Relaxed structures from a DFT study of interstitial C at the C core of the basal 30° Shockley partial in SiC (P63mc)

They can include metastable forms and reference structures, such as a clean host or a free molecule. Learned potentials proposed many of the starting structures, and made any amorphous part.

The defect in the dipole's cell (C449Si448, charge +2), relaxed in r2SCAN:
897
Lattice="19.1785 -20.1684 -0.681 18.2296 20.1684 0.7312 0 0 12.3107" pbc="T T T"
C 10.197 -0.526 -0.004
Si 20.827 -2.202 0.126
Si 11.858 0.247 0.121
C 17.265 -17.959 0.192
Si 20.824 -17.329 0.197
C 20.878 -15.44 0.248
C 20.906 -5.355 0.239
Si 19.116 -4.736 0.228
C 19.065 -2.839 0.153
C 24.444 -2.796 0.181
Si 15.505 -2.242 0.184
Si 26.223 -2.154 0.206
C 15.548 -15.437 0.285
Si 19.107 -14.809 0.259
C 19.137 -12.915 0.291
C 24.495 -12.92 0.308
Si 15.585 -12.293 0.328
Si 20.921 -12.289 0.289
Si 26.283 -12.302 0.347
C 15.594 -10.411 0.331
C 20.932 -10.398 0.3
Si 17.373 -9.78 0.304
Si 22.713 -9.761 0.318
C 17.37 -7.889 0.286
C 22.71 -7.86 0.312
Si 15.593 -7.279 0.306
Si 20.923 -7.247 0.281
C 15.579 -5.396 0.28
Si 13.803 -4.798 0.344
Si 24.479 -4.698 0.272
C 13.77 -2.914 0.317
C 13.803 -12.907 0.369
C 10.255 -10.391 0.443
C 26.285 -10.399 0.372
Si 12.037 -9.783 0.389
Si 28.069 -9.766 0.434
C 12.035 -7.903 0.378
Si 26.287 -7.214 0.382
C 26.285 -5.3 0.351
C 28.068 -7.854 0.463
Si 10.255 -7.297 0.452
C 10.253 -5.425 0.478
Si 8.482 -4.789 0.546
Si 29.898 -4.705 0.532
Si 10.248 -2.356 0.462
C 31.675 -5.352 0.587
C 8.487 -2.909 0.607
C 29.938 -2.801 0.591
C 3.224 -2.842 0.688
Si 4.998 -2.215 0.69
Si 31.755 -2.197 0.682
Si 8.612 0.256 0.723
C 5.053 -0.32 0.792
C 31.87 -0.299 0.829
Si 3.309 0.318 0.8
Si 35.42 0.32 0.841
Si 30.147 0.358 0.891
C 3.413 2.208 0.878
Si 7.029 2.803 0.94
C 8.827 2.125 0.986
C 30.204 2.244 1.019
Si 33.739 2.845 0.959
C 7.078 4.695 0.987
Si 5.29 5.347 0.96
Si 28.49 2.97 1.142
Si 10.688 5.304 1.088
Si 32.017 5.375 1.069
C 10.682 7.215 1.099
C 12.489 4.688 1.189
C 28.483 4.819 1.164
Si 26.704 5.425 1.241
C 16.044 7.235 1.247
C 26.705 7.299 1.236
Si 12.467 7.848 1.167
Si 28.484 7.906 1.18
C 12.463 9.749 1.191
Si 14.247 10.385 1.242
Si 24.926 10.406 1.241
C 24.935 12.291 1.249
Si 12.474 12.919 1.235
C 24.992 2.26 1.315
Si 12.531 2.805 1.25
C 17.854 4.717 1.324
C 23.177 4.756 1.314
Si 16.063 5.337 1.278
Si 21.396 5.376 1.326
C 21.38 7.266 1.298
Si 17.821 7.871 1.281
Si 23.15 7.901 1.282
C 17.815 9.761 1.28
C 23.15 9.781 1.271
Si 19.595 10.398 1.289
C 14.254 12.287 1.271
C 19.606 12.293 1.306
Si 17.829 12.913 1.308
Si 23.161 12.913 1.289
C 17.856 14.804 1.345
C 23.182 14.798 1.329
Si 16.085 15.435 1.337
Si 25.071 0.371 1.448
C 14.34 2.18 1.361
C 19.695 2.212 1.405
Si 17.902 2.829 1.389
Si 23.211 2.872 1.364
Si 21.414 15.434 1.356
C 16.135 17.332 1.401
Si 17.926 17.963 1.427
C 18.038 -0.327 1.537
C 23.355 -0.297 1.523
Si 14.494 0.291 1.544
Si 19.795 0.318 1.511
C 18.001 19.858 1.508
C 12.758 -0.381 1.632
C 19.926 -17.959 1.724
Si 18.163 -17.329 1.739
C 16.401 -2.853 1.73
C 21.741 -2.823 1.687
Si 18.156 -2.216 1.674
Si 23.508 -2.185 1.685
C 18.21 -15.441 1.793
Si 16.444 -14.807 1.824
Si 21.781 -14.81 1.795
C 21.812 -12.913 1.825
Si 18.25 -12.293 1.835
Si 23.599 -12.288 1.844
C 18.261 -10.406 1.841
Si 20.04 -9.77 1.836
C 20.035 -7.874 1.822
Si 18.254 -7.26 1.817
C 18.234 -5.371 1.78
C 23.588 -5.333 1.813
Si 16.452 -4.75 1.799
Si 21.789 -4.72 1.77
C 27.204 -2.729 1.817
Si 12.864 -2.263 1.835
C 16.468 -12.916 1.857
Si 12.923 -12.278 1.92
C 12.927 -10.402 1.918
C 23.608 -10.392 1.861
Si 14.705 -9.78 1.874
Si 25.391 -9.756 1.902
C 14.7 -7.891 1.855
C 25.39 -7.845 1.91
Si 12.92 -7.281 1.904
Si 23.6 -7.23 1.854
C 12.907 -5.397 1.897
Si 27.192 -4.666 1.898
Si 9.364 -9.77 1.994
C 9.366 -7.891 1.998
Si 28.968 -7.227 2.021
C 28.978 -5.318 2.04
Si 11.134 -4.768 1.997
C 11.105 -2.851 2.029
Si 7.594 -7.267 2.055
C 7.608 -5.386 2.095
Si 5.844 -4.743 2.139
Si 29.04 -2.176 2.125
Si 32.584 -4.726 2.152
C 5.881 -2.85 2.206
C 32.632 -2.826 2.22
Si 2.356 -2.206 2.24
Si 7.658 -2.24 2.185
Si 34.434 -2.204 2.265
C 2.425 -0.311 2.324
C 7.767 -0.35 2.28
Si 0.667 0.319 2.331
Si 5.996 0.302 2.321
C 29.228 -0.287 2.407
C 34.515 -0.308 2.366
Si 32.761 0.33 2.395
C 6.103 2.19 2.446
Si 4.326 2.831 2.431
Si 27.61 0.55 2.486
C 32.842 2.218 2.492
C 4.381 4.722 2.483
Si 7.988 5.324 2.545
Si 9.772 2.748 2.582
Si 31.097 2.866 2.562
C 9.782 4.66 2.596
C 31.121 4.75 2.613
C 8 7.232 2.572
Si 9.785 7.858 2.63
C 27.604 2.36 2.697
Si 13.387 5.336 2.738
Si 29.368 5.419 2.695
C 13.369 7.233 2.72
C 29.373 7.293 2.708
C 9.784 9.76 2.661
Si 11.569 10.391 2.723
C 11.621 2.16 2.763
Si 25.832 2.93 2.828
C 15.18 4.71 2.82
C 25.822 4.795 2.798
Si 24.045 5.404 2.84
C 18.716 7.252 2.827
C 24.04 7.286 2.819
Si 15.15 7.863 2.777
Si 20.488 7.886 2.834
Si 25.813 7.909 2.781
C 15.143 9.756 2.787
C 20.485 9.772 2.827
C 25.815 9.784 2.771
Si 16.924 10.392 2.817
Si 22.261 10.407 2.816
C 11.571 12.299 2.757
C 16.933 12.289 2.84
C 22.272 12.297 2.829
Si 15.154 12.912 2.822
Si 20.498 12.917 2.849
C 17.03 2.202 2.942
C 22.351 2.231 2.92
Si 15.23 2.823 2.898
Si 20.568 2.848 2.932
C 20.521 4.736 2.874
Si 18.737 5.358 2.859
C 15.18 14.806 2.859
C 20.524 14.805 2.888
Si 18.754 15.436 2.896
C 26.046 -0.253 3.011
Si 22.444 0.338 3.036
C 18.802 17.331 2.957
C 15.401 -0.337 3.106
C 20.702 -0.314 3.069
Si 11.864 0.29 3.078
Si 17.15 0.307 3.064
C 19.061 -2.839 3.226
Si 20.822 -2.202 3.202
C 17.266 -17.959 3.268
Si 20.829 -17.331 3.274
C 20.88 -15.441 3.325
Si 19.108 -14.81 3.336
C 20.904 -5.355 3.316
Si 19.115 -4.735 3.304
C 24.451 -2.788 3.258
Si 15.505 -2.227 3.26
Si 26.235 -2.138 3.288
C 15.548 -15.437 3.361
C 13.804 -12.906 3.446
C 19.137 -12.916 3.368
C 24.49 -12.914 3.385
Si 15.585 -12.291 3.404
Si 20.921 -12.289 3.366
Si 26.279 -12.295 3.423
C 15.593 -10.407 3.406
C 20.932 -10.398 3.377
C 26.284 -10.394 3.449
Si 17.371 -9.777 3.381
Si 22.713 -9.761 3.395
C 17.367 -7.885 3.362
C 22.709 -7.86 3.389
Si 15.589 -7.27 3.383
Si 20.923 -7.247 3.358
C 15.572 -5.385 3.354
C 26.285 -5.3 3.429
Si 13.796 -4.765 3.409
Si 24.481 -4.694 3.351
C 13.757 -2.876 3.366
C 10.256 -10.388 3.52
Si 12.036 -9.776 3.465
Si 28.069 -9.764 3.512
C 12.034 -7.893 3.453
C 28.068 -7.852 3.541
Si 10.261 -7.271 3.521
Si 26.286 -7.213 3.46
C 10.265 -5.387 3.548
Si 8.499 -4.754 3.628
Si 29.895 -4.702 3.614
C 31.673 -5.35 3.666
C 8.517 -2.863 3.702
C 29.931 -2.796 3.677
Si 10.273 -2.225 3.651
C 3.236 -2.837 3.765
Si 5.017 -2.211 3.765
Si 31.747 -2.192 3.764
C 5.105 -0.317 3.853
C 10.328 -0.346 3.874
C 31.843 -0.294 3.916
Si 3.338 0.317 3.868
Si 8.632 0.306 3.856
Si 35.421 0.32 3.917
Si 30.098 0.365 3.997
C 3.421 2.206 3.954
Si 7.012 2.827 4.01
Si 33.739 2.846 4.036
Si 5.283 5.356 4.036
C 8.787 2.182 4.054
C 30.197 2.245 4.1
C 7.064 4.714 4.062
Si 32.017 5.375 4.147
Si 28.473 2.936 4.233
C 28.479 4.803 4.242
Si 10.682 5.318 4.162
C 10.682 7.225 4.176
Si 12.468 7.857 4.248
Si 12.509 2.823 4.301
C 12.487 4.705 4.261
Si 26.705 5.422 4.32
C 16.047 7.243 4.329
C 26.706 7.298 4.313
Si 28.484 7.909 4.257
C 12.463 9.755 4.271
C 23.15 9.782 4.349
Si 14.248 10.388 4.321
Si 24.926 10.408 4.319
C 14.254 12.289 4.35
C 24.934 12.293 4.328
Si 12.473 12.921 4.313
C 14.332 2.198 4.439
C 24.991 2.264 4.39
Si 23.213 2.871 4.44
C 17.859 4.723 4.405
C 23.176 4.757 4.392
Si 16.071 5.348 4.361
Si 21.396 5.376 4.404
C 21.38 7.267 4.376
Si 17.824 7.874 4.36
Si 23.149 7.902 4.359
C 17.817 9.763 4.358
Si 19.596 10.4 4.368
C 19.606 12.294 4.384
Si 17.829 12.914 4.386
Si 23.162 12.917 4.367
C 17.857 14.804 4.423
C 23.186 14.803 4.407
Si 16.085 15.436 4.415
Si 21.418 15.437 4.433
Si 25.095 0.375 4.515
C 19.703 2.214 4.486
Si 17.913 2.836 4.471
C 16.136 17.332 4.477
Si 17.927 17.963 4.504
C 18.067 -0.327 4.618
C 23.358 -0.289 4.583
Si 14.514 0.308 4.636
Si 19.81 0.319 4.591
C 18.001 19.858 4.585
C 12.818 -0.366 4.681
C 19.929 -17.96 4.8
Si 18.164 -17.33 4.816
Si 21.789 -4.719 4.847
C 16.407 -2.857 4.801
C 21.739 -2.821 4.761
Si 18.162 -2.216 4.75
Si 23.506 -2.177 4.758
C 18.211 -15.442 4.87
Si 16.444 -14.807 4.901
Si 21.78 -14.808 4.873
C 16.468 -12.916 4.934
C 21.811 -12.912 4.903
Si 18.25 -12.293 4.912
Si 23.597 -12.285 4.922
C 18.261 -10.406 4.917
C 23.607 -10.39 4.94
Si 14.707 -9.779 4.95
Si 20.04 -9.77 4.913
C 14.704 -7.892 4.932
C 20.035 -7.874 4.899
Si 18.254 -7.26 4.894
Si 23.6 -7.23 4.931
C 18.235 -5.371 4.856
C 23.587 -5.334 4.888
Si 16.454 -4.75 4.872
C 27.198 -2.732 4.895
Si 12.885 -2.241 4.911
Si 12.923 -12.276 4.995
C 12.928 -10.399 4.993
Si 25.391 -9.754 4.981
C 25.39 -7.843 4.989
Si 12.927 -7.281 4.977
C 12.919 -5.402 4.967
Si 27.191 -4.663 4.976
Si 9.366 -9.765 5.068
C 9.37 -7.882 5.066
Si 7.597 -7.259 5.128
Si 28.967 -7.226 5.099
C 28.976 -5.319 5.119
Si 11.153 -4.773 5.079
C 11.147 -2.891 5.141
C 7.613 -5.375 5.167
Si 5.848 -4.737 5.217
Si 32.586 -4.726 5.228
Si 29.022 -2.152 5.213
C 5.887 -2.845 5.288
C 32.636 -2.828 5.294
Si 2.362 -2.205 5.315
Si 7.66 -2.218 5.269
Si 34.435 -2.203 5.34
C 2.441 -0.31 5.393
C 7.749 -0.326 5.394
C 34.52 -0.308 5.437
Si 0.675 0.319 5.404
Si 5.995 0.313 5.415
C 29.154 -0.26 5.497
Si 11.288 0.281 5.49
Si 32.769 0.331 5.464
C 6.097 2.201 5.525
Si 4.324 2.836 5.51
C 32.843 2.219 5.567
Si 9.715 2.807 5.633
Si 31.096 2.867 5.637
C 4.378 4.726 5.561
Si 7.971 5.342 5.621
C 7.993 7.243 5.649
C 11.512 2.157 5.741
C 9.758 4.694 5.671
C 31.121 4.751 5.689
Si 9.783 7.858 5.709
C 9.784 9.761 5.74
C 27.585 2.373 5.774
Si 13.385 5.332 5.812
Si 29.369 5.423 5.764
C 13.368 7.231 5.8
C 29.374 7.296 5.782
C 25.816 9.786 5.848
Si 11.568 10.392 5.803
C 11.57 12.3 5.836
Si 25.831 2.935 5.9
C 15.181 4.712 5.898
C 25.817 4.801 5.876
Si 18.739 5.36 5.94
Si 24.044 5.406 5.917
C 18.717 7.253 5.907
C 24.039 7.289 5.896
Si 15.149 7.863 5.858
Si 20.49 7.886 5.913
Si 25.814 7.911 5.858
C 15.142 9.756 5.865
C 20.486 9.772 5.905
Si 16.924 10.392 5.895
Si 22.261 10.408 5.893
C 16.933 12.289 5.917
C 22.272 12.298 5.905
Si 15.154 12.912 5.901
Si 20.498 12.918 5.926
C 15.181 14.805 5.936
C 17.035 2.203 6.017
C 22.357 2.231 6
Si 15.231 2.826 5.968
Si 20.573 2.848 6.013
C 20.523 4.736 5.954
C 20.525 14.807 5.964
Si 18.755 15.437 5.973
C 18.805 17.332 6.033
C 25.948 -0.283 6.053
Si 17.182 0.308 6.137
Si 22.455 0.337 6.111
Si 27.587 0.556 6.132
C 15.458 -0.348 6.162
C 20.711 -0.313 6.153
C 17.265 -17.959 6.345
C 19.063 -2.839 6.305
C 24.435 -2.799 6.335
Si 15.525 -2.236 6.335
Si 20.825 -2.202 6.28
Si 20.829 -17.331 6.353
C 15.547 -15.437 6.439
C 20.88 -15.441 6.403
Si 19.108 -14.81 6.414
C 19.137 -12.916 6.445
Si 20.921 -12.289 6.444
C 17.37 -7.888 6.44
Si 20.923 -7.247 6.436
C 15.582 -5.393 6.431
C 20.905 -5.355 6.393
Si 19.116 -4.735 6.381
Si 24.476 -4.698 6.428
C 13.782 -2.896 6.435
Si 26.209 -2.141 6.352
C 13.803 -12.906 6.522
C 24.489 -12.914 6.463
Si 15.584 -12.292 6.481
Si 26.277 -12.294 6.504
C 15.594 -10.409 6.482
C 20.932 -10.398 6.455
C 26.283 -10.394 6.529
Si 12.038 -9.778 6.541
Si 17.373 -9.779 6.458
Si 22.713 -9.761 6.473
C 12.037 -7.895 6.528
C 22.71 -7.86 6.467
Si 15.593 -7.276 6.46
Si 26.286 -7.212 6.539
C 26.283 -5.298 6.507
Si 13.809 -4.781 6.476
C 10.257 -10.389 6.595
Si 28.068 -9.765 6.591
C 28.068 -7.853 6.62
Si 10.261 -7.282 6.596
C 10.265 -5.402 6.623
C 31.675 -5.351 6.743
Si 8.502 -4.759 6.703
Si 29.898 -4.701 6.688
C 29.94 -2.8 6.746
Si 10.296 -2.261 6.73
C 8.528 -2.864 6.782
C 3.236 -2.837 6.843
Si 5.016 -2.21 6.842
Si 31.756 -2.194 6.837
C 5.101 -0.315 6.939
Si 3.335 0.318 6.949
C 10.374 -0.372 6.972
C 31.877 -0.298 6.983
Si 8.639 0.301 6.967
Si 35.419 0.32 6.992
C 3.421 2.208 7.034
Si 30.144 0.347 7.053
C 8.785 2.177 7.13
Si 7.007 2.826 7.09
Si 33.738 2.845 7.112
C 7.062 4.713 7.142
Si 5.281 5.356 7.115
C 30.198 2.243 7.174
Si 10.675 5.308 7.237
Si 32.016 5.374 7.223
Si 12.485 2.76 7.317
Si 28.48 2.976 7.294
C 12.474 4.662 7.313
C 28.486 4.828 7.317
C 10.681 7.216 7.255
Si 12.466 7.849 7.327
Si 28.485 7.907 7.333
C 12.462 9.75 7.349
Si 16.067 5.341 7.441
Si 26.705 5.426 7.395
C 16.046 7.237 7.408
C 26.705 7.301 7.39
Si 17.823 7.872 7.439
Si 23.15 7.902 7.437
C 17.816 9.762 7.436
C 23.15 9.783 7.426
Si 14.247 10.385 7.399
Si 19.595 10.399 7.445
Si 24.927 10.408 7.394
C 14.254 12.287 7.427
C 24.935 12.295 7.401
Si 12.474 12.92 7.391
Si 23.162 12.917 7.443
C 14.322 2.169 7.489
C 24.997 2.255 7.47
Si 23.219 2.869 7.52
C 17.857 4.721 7.484
C 23.178 4.755 7.47
Si 21.398 5.375 7.483
C 21.381 7.266 7.454
C 19.605 12.293 7.461
Si 17.828 12.913 7.464
C 17.856 14.804 7.499
C 23.186 14.804 7.482
Si 16.084 15.436 7.492
Si 21.418 15.437 7.51
Si 25.072 0.357 7.597
C 19.702 2.213 7.565
Si 17.91 2.833 7.55
C 16.134 17.333 7.554
Si 17.925 17.963 7.579
C 18.065 -0.328 7.709
C 23.347 -0.297 7.679
Si 14.576 0.29 7.655
Si 19.812 0.319 7.677
C 18.001 19.859 7.657
C 21.737 -2.824 7.843
Si 18.165 -2.218 7.833
Si 23.505 -2.183 7.839
C 19.926 -17.959 7.877
Si 18.162 -17.33 7.893
C 18.21 -15.441 7.947
C 18.239 -5.374 7.935
Si 21.788 -4.721 7.926
C 16.412 -2.863 7.885
C 12.997 -0.52 7.862
Si 16.443 -14.808 7.978
Si 21.78 -14.809 7.952
C 16.468 -12.917 8.011
C 21.811 -12.912 7.982
Si 18.25 -12.294 7.989
Si 23.598 -12.287 8.001
C 18.262 -10.407 7.995
C 23.607 -10.392 8.019
Si 14.709 -9.785 8.027
Si 20.041 -9.771 7.991
C 14.708 -7.899 8.01
C 20.037 -7.875 7.977
Si 18.257 -7.263 7.972
Si 23.6 -7.23 8.01
C 12.93 -5.413 8.047
C 23.587 -5.334 7.969
Si 16.458 -4.758 7.951
C 27.209 -2.719 7.967
Si 12.937 -2.341 8.016
Si 12.923 -12.278 8.073
C 12.929 -10.403 8.07
Si 9.364 -9.773 8.143
Si 25.391 -9.755 8.06
C 9.367 -7.894 8.14
C 25.389 -7.844 8.067
Si 12.931 -7.293 8.054
Si 27.194 -4.657 8.052
Si 7.596 -7.268 8.203
Si 28.967 -7.226 8.176
C 7.61 -5.382 8.24
C 28.978 -5.317 8.195
Si 11.156 -4.821 8.153
C 11.163 -2.929 8.216
Si 5.844 -4.741 8.294
Si 32.585 -4.726 8.307
Si 7.66 -2.233 8.342
Si 29.053 -2.164 8.286
C 5.886 -2.847 8.367
C 32.634 -2.827 8.374
Si 2.354 -2.205 8.39
Si 34.435 -2.204 8.419
Si 11.482 0.276 8.373
C 2.424 -0.31 8.465
C 7.766 -0.343 8.493
C 34.52 -0.308 8.519
Si 0.666 0.32 8.478
Si 5.987 0.308 8.502
Si 32.767 0.328 8.548
Si 27.637 0.552 8.506
C 29.273 -0.293 8.595
C 6.103 2.194 8.61
C 32.843 2.218 8.646
Si 4.324 2.834 8.592
C 4.38 4.723 8.641
Si 9.726 2.769 8.709
Si 31.096 2.864 8.713
Si 7.978 5.33 8.7
C 7.996 7.234 8.727
C 11.531 2.12 8.798
C 9.764 4.666 8.752
C 31.121 4.75 8.768
Si 29.369 5.421 8.848
Si 9.785 7.852 8.788
C 9.784 9.757 8.818
C 27.618 2.369 8.859
Si 13.37 5.292 8.885
C 13.361 7.204 8.875
C 29.373 7.295 8.864
Si 15.144 7.852 8.934
Si 25.814 7.908 8.936
C 15.139 9.748 8.943
C 25.815 9.783 8.924
Si 11.568 10.39 8.88
C 11.57 12.298 8.914
Si 15.209 2.799 9.039
Si 25.85 2.925 8.976
C 15.171 4.69 8.973
C 20.523 4.735 9.032
C 25.824 4.794 8.952
Si 18.738 5.358 9.018
Si 24.049 5.402 8.994
C 18.717 7.251 8.984
C 24.04 7.285 8.974
Si 20.49 7.885 8.99
C 20.485 9.771 8.982
Si 16.922 10.388 8.973
Si 22.261 10.407 8.97
C 16.932 12.287 8.995
C 22.272 12.296 8.981
Si 15.154 12.911 8.978
Si 20.497 12.917 9.003
C 15.181 14.805 9.014
C 20.523 14.805 9.04
Si 18.753 15.436 9.05
C 17.019 2.194 9.093
C 22.356 2.23 9.078
Si 20.571 2.848 9.091
C 18.801 17.331 9.109
C 20.71 -0.314 9.239
C 26.062 -0.245 9.158
Si 17.159 0.302 9.228
Si 22.453 0.337 9.197
C 15.419 -0.362 9.26
C 17.266 -17.959 9.423
Si 20.824 -17.329 9.43
C 19.064 -2.841 9.387
C 24.454 -2.787 9.412
Si 15.527 -2.25 9.42
Si 20.825 -2.203 9.361
Si 26.238 -2.123 9.433
C 15.548 -15.437 9.516
C 20.878 -15.44 9.481
Si 19.106 -14.809 9.492
C 19.136 -12.915 9.524
C 24.493 -12.919 9.541
Si 20.92 -12.289 9.522
C 20.932 -10.399 9.533
Si 17.375 -9.782 9.536
C 17.374 -7.892 9.518
C 22.709 -7.861 9.545
Si 15.599 -7.285 9.539
Si 20.924 -7.248 9.514
C 15.589 -5.404 9.512
C 20.905 -5.356 9.473
Si 19.116 -4.737 9.461
Si 24.483 -4.692 9.504
C 13.803 -12.907 9.601
Si 15.585 -12.294 9.559
Si 26.281 -12.3 9.582
C 15.595 -10.413 9.56
C 26.285 -10.398 9.607
Si 12.039 -9.785 9.618
Si 22.713 -9.762 9.552
C 12.039 -7.904 9.606
Si 26.287 -7.212 9.615
C 26.286 -5.298 9.583
Si 13.816 -4.814 9.574
C 13.793 -2.933 9.557
C 10.255 -10.39 9.674
Si 28.069 -9.767 9.668
C 28.068 -7.854 9.696
Si 10.257 -7.306 9.671
C 10.259 -5.434 9.696
C 31.675 -5.353 9.821
Si 8.491 -4.793 9.783
Si 29.898 -4.706 9.769
C 29.939 -2.805 9.834
Si 10.302 -2.458 9.807
C 8.51 -2.883 9.862
C 3.223 -2.841 9.916
Si 4.996 -2.213 9.916
Si 31.754 -2.192 9.92
C 5.059 -0.318 10.002
Si 3.31 0.319 10.018
C 11.39 -0.378 10.104
C 31.865 -0.296 10.079
Si 8.541 0.272 10.113
Si 35.422 0.32 10.071
Si 30.122 0.356 10.133
C 3.414 2.208 10.111
C 8.819 2.14 10.227
Si 7.017 2.813 10.179
Si 33.739 2.845 10.189
C 7.073 4.701 10.222
Si 5.286 5.35 10.194
C 30.208 2.24 10.258
Si 10.68 5.29 10.317
Si 32.017 5.374 10.3
C 10.682 7.205 10.332
Si 12.484 2.701 10.442
Si 28.486 2.936 10.371
C 12.466 4.623 10.401
C 28.482 4.803 10.401
Si 12.464 7.842 10.401
Si 28.484 7.906 10.412
C 12.462 9.745 10.424
C 25 2.267 10.545
C 23.179 4.756 10.547
Si 16.062 5.333 10.513
Si 26.708 5.419 10.472
C 16.044 7.231 10.482
C 21.381 7.266 10.531
C 26.706 7.296 10.468
Si 17.821 7.87 10.515
Si 23.15 7.901 10.514
C 17.815 9.76 10.514
C 23.15 9.781 10.504
Si 14.246 10.382 10.476
Si 19.594 10.398 10.522
Si 24.926 10.405 10.471
C 14.254 12.285 10.505
C 19.605 12.292 10.539
C 24.934 12.29 10.477
Si 12.474 12.918 10.468
Si 17.828 12.912 10.541
Si 23.161 12.913 10.519
C 14.302 2.136 10.57
C 19.696 2.212 10.641
Si 17.902 2.828 10.624
Si 23.218 2.871 10.595
C 17.854 4.717 10.559
Si 21.398 5.375 10.56
C 17.856 14.803 10.577
C 23.181 14.798 10.556
Si 16.085 15.435 10.57
Si 21.413 15.434 10.586
C 16.135 17.332 10.632
C 23.38 -0.289 10.75
Si 14.42 0.242 10.712
Si 25.118 0.383 10.655
Si 17.926 17.963 10.657
C 18.002 19.858 10.736
C 10.17 -0.438 10.768
C 18.053 -0.332 10.786
Si 19.803 0.318 10.755
C 21.745 -2.82 10.919
Si 18.163 -2.22 10.913
Si 23.514 -2.178 10.913
C 12.654 -0.499 10.916
C 19.924 -17.959 10.956
Si 18.161 -17.33 10.972
C 18.209 -15.441 11.026
Si 21.779 -14.807 11.03
C 18.238 -5.374 11.014
C 23.589 -5.333 11.044
Si 16.457 -4.758 11.033
Si 21.791 -4.719 11.003
C 16.41 -2.863 10.97
C 27.201 -2.73 11.05
Si 16.443 -14.807 11.057
C 16.468 -12.916 11.09
C 21.812 -12.911 11.059
Si 18.25 -12.294 11.068
Si 23.6 -12.29 11.079
C 12.929 -10.403 11.15
C 18.261 -10.407 11.074
C 23.608 -10.393 11.096
Si 14.711 -9.789 11.106
Si 20.04 -9.771 11.07
Si 25.391 -9.757 11.136
C 14.713 -7.908 11.088
C 20.037 -7.876 11.056
C 25.39 -7.845 11.144
Si 12.936 -7.312 11.137
Si 18.256 -7.263 11.051
Si 23.601 -7.23 11.086
C 12.936 -5.446 11.132
Si 27.192 -4.664 11.129
Si 12.888 -2.378 11.104
Si 12.923 -12.279 11.152
Si 9.364 -9.774 11.225
C 9.367 -7.894 11.225
Si 11.159 -4.881 11.236
Si 7.592 -7.275 11.282
Si 28.967 -7.229 11.254
C 7.6 -5.394 11.318
C 28.976 -5.322 11.274
C 11.165 -3.045 11.282
Si 5.832 -4.751 11.37
Si 32.587 -4.728 11.384
C 5.854 -2.862 11.436
Si 7.607 -2.243 11.429
Si 29.027 -2.166 11.359
C 32.638 -2.83 11.452
Si 2.353 -2.206 11.47
Si 34.438 -2.204 11.497
C 2.425 -0.311 11.549
C 7.594 -0.35 11.558
C 29.17 -0.268 11.64
C 34.526 -0.309 11.597
Si 0.666 0.319 11.56
Si 5.904 0.312 11.575
Si 32.777 0.33 11.62
C 6.09 2.196 11.686
C 32.847 2.218 11.725
Si 4.318 2.84 11.669
C 4.378 4.726 11.718
Si 9.783 2.739 11.826
Si 31.103 2.868 11.788
C 9.785 4.649 11.834
C 31.123 4.751 11.846
Si 7.991 5.317 11.78
C 8.002 7.226 11.805
C 27.594 2.362 11.935
Si 29.37 5.421 11.92
C 13.363 7.209 11.947
C 29.373 7.294 11.94
Si 9.787 7.851 11.864
C 9.784 9.756 11.894
C 11.622 2.113 12.028
C 15.171 4.687 12.044
C 25.821 4.797 12.032
Si 13.374 5.299 11.958
Si 15.145 7.853 12.008
Si 25.814 7.908 12.013
C 15.139 9.749 12.019
C 25.814 9.782 12.003
Si 11.568 10.388 11.956
Si 16.922 10.388 12.05
Si 22.261 10.406 12.048
C 11.57 12.297 11.99
Si 15.211 2.795 12.115
Si 25.828 2.935 12.058
C 20.522 4.734 12.108
Si 18.737 5.356 12.093
Si 24.045 5.404 12.072
C 18.716 7.25 12.06
C 24.04 7.286 12.052
Si 20.489 7.885 12.067
C 20.485 9.771 12.06
C 16.932 12.286 12.073
C 22.272 12.296 12.06
Si 15.154 12.91 12.055
Si 20.497 12.916 12.081
C 15.182 14.804 12.091
C 20.523 14.804 12.119
Si 18.753 15.435 12.128
C 25.992 -0.276 12.245
Si 27.616 0.552 12.15
C 17.014 2.191 12.167
C 22.355 2.231 12.153
Si 20.568 2.847 12.166
C 18.8 17.331 12.188
C 15.346 -0.357 12.312
C 20.713 -0.314 12.309
Si 17.119 0.297 12.285
Si 22.459 0.338 12.266
